Relaxed structures: Fm-3m Au(100) on I-4 InPS4(100)

6 cells of Au(100) on 1 of InPS4(100), with [011] along [010]; the film is strained by +3.9% and −3.0% in the plane and −0.9% along its normal. The learned potential PET-MAD placed the film on the substrate, for up to three pairs of terminations. DFT then relaxed up to 6 Å on each side of the interface, with the rest of the substrate held and the rest of the film rigid, and the same atoms of each slab alone.

The interface (36 Au, 7 In, 7 P and 28 S atoms), relaxed in r2SCAN+rVV10:
78
Lattice="5.6373 0 0 0 9.0581 0 0 0 44.8" pbc="T T F"
S 3.793 7.943 6.753
S 1.341 5.667 6.907
P 2.586 6.724 7.91
In 5.181 8.206 8.755
S 4.073 5.721 9.066
S 1.815 7.907 9.464
S 1.068 3.353 9.568
S 4.233 1.204 9.827
P 5.627 2.244 10.908
In 2.818 4.534 10.911
S 1.331 1.145 11.983
S 4.546 3.345 12.264
S 3.909 7.874 12.385
S 1.47 5.713 12.643
In 0 0 13.734
P 2.819 6.794 13.734
S 4.167 5.713 14.824
S 1.728 7.874 15.082
S 1.091 3.345 15.204
S 4.289 1.184 15.461
P 0 2.265 16.552
In 2.819 4.529 16.552
S 1.349 1.184 17.643
S 4.546 3.345 17.901
S 3.909 7.874 18.022
S 1.47 5.713 18.28
In 0 0 19.371
P 2.819 6.794 19.371
S 4.167 5.713 20.462
S 1.72 7.869 20.729
S 1.097 3.337 20.831
S 4.293 1.218 21.082
P 0.04 2.242 22.202
In 2.846 4.471 22.162
S 1.286 1.151 23.363
S 4.067 7.912 23.534
S 4.567 3.329 23.556
S 1.598 5.591 23.995
P 2.986 6.818 24.835
In 5.238 0.476 25.208
S 4.413 5.84 26.037
S 1.834 8.144 25.991
Au 4.351 1.238 27.609
Au 1.52 1.342 27.734
Au 4.069 4.044 27.677
Au 1.284 4.123 27.809
Au 1.496 6.927 28.017
Au 4.357 7.374 27.965
Au 2.907 2.636 29.793
Au 2.915 8.784 29.843
Au 0.04 2.658 29.852
Au 0.057 5.617 29.929
Au 2.917 5.594 29.933
Au 0.121 8.787 29.863
Au 1.511 1.169 31.887
Au 4.326 1.156 31.939
Au 1.499 4.13 31.936
Au 4.311 4.144 31.924
Au 1.51 7.204 31.914
Au 4.324 7.22 31.893
Au 0.096 2.659 33.945
Au 2.914 2.659 33.945
Au 0.096 5.678 33.945
Au 2.914 5.678 33.945
Au 0.096 8.698 33.945
Au 2.914 8.698 33.945
Au 1.503 1.143 35.996
Au 4.321 1.143 35.996
Au 1.503 4.162 35.996
Au 4.321 4.162 35.996
Au 1.503 7.181 35.996
Au 4.321 7.181 35.996
Au 0.096 2.654 38.019
Au 2.914 2.654 38.019
Au 0.096 5.673 38.019
Au 2.914 5.673 38.019
Au 0.096 8.692 38.019
Au 2.914 8.692 38.019

The slab of I-4 InPS4(100) alone (7 In, 7 P and 28 S atoms), relaxed in r2SCAN+rVV10:
42
Lattice="5.6373 0 0 0 9.0581 0 0 0 33.6" pbc="T T F"
S 3.793 7.943 6.986
S 1.341 5.667 7.14
P 2.586 6.724 8.143
In 5.181 8.206 8.988
S 4.073 5.721 9.299
S 1.815 7.907 9.697
S 1.068 3.353 9.801
S 4.233 1.204 10.06
P 5.627 2.244 11.141
In 2.818 4.534 11.144
S 1.331 1.145 12.216
S 4.546 3.345 12.496
S 3.909 7.874 12.618
S 1.47 5.713 12.876
In 0 0 13.967
P 2.819 6.794 13.967
S 4.167 5.713 15.057
S 1.728 7.874 15.315
S 1.091 3.345 15.437
S 4.289 1.184 15.694
P 0 2.265 16.785
In 2.819 4.529 16.785
S 1.349 1.184 17.876
S 4.546 3.345 18.134
S 3.909 7.874 18.255
S 1.47 5.713 18.513
In 0 0 19.604
P 2.819 6.794 19.604
S 4.167 5.713 20.695
S 1.734 7.892 20.952
S 1.078 3.424 21.127
S 4.304 1.187 21.337
P 0.009 2.267 22.447
In 2.838 4.57 22.48
S 1.417 1.2 23.487
S 4.553 3.331 23.82
S 3.839 7.935 23.88
S 1.563 5.75 24.311
In 0.456 8.239 24.628
P 3.071 6.758 25.455
S 4.334 5.718 26.456
S 1.856 7.978 26.612

The strained slab of Fm-3m Au(100) alone (36 Au atoms), relaxed in r2SCAN+rVV10:
36
Lattice="5.6373 0 0 0 9.0581 0 0 0 24" pbc="T T F"
Au 1.52 1.151 6.948
Au 4.338 1.155 6.949
Au 1.52 4.18 6.949
Au 4.338 4.179 6.948
Au 1.519 7.194 6.947
Au 4.338 7.191 6.947
Au 0.108 2.666 8.944
Au 2.926 2.666 8.944
Au 0.108 5.685 8.949
Au 2.926 5.686 8.95
Au 0.107 8.703 8.947
Au 2.927 8.703 8.947
Au 1.515 1.157 10.987
Au 4.333 1.157 10.986
Au 1.515 4.174 10.987
Au 4.334 4.174 10.988
Au 1.515 7.196 10.989
Au 4.333 7.196 10.989
Au 0.105 2.666 13.018
Au 2.923 2.666 13.018
Au 0.105 5.686 13.018
Au 2.923 5.686 13.018
Au 0.105 8.705 13.018
Au 2.923 8.705 13.018
Au 1.511 1.15 15.069
Au 4.33 1.15 15.069
Au 1.511 4.169 15.069
Au 4.33 4.169 15.069
Au 1.511 7.189 15.069
Au 4.33 7.189 15.069
Au 0.104 2.661 17.092
Au 2.923 2.661 17.092
Au 0.104 5.68 17.092
Au 2.923 5.68 17.092
Au 0.104 8.7 17.092
Au 2.923 8.7 17.092
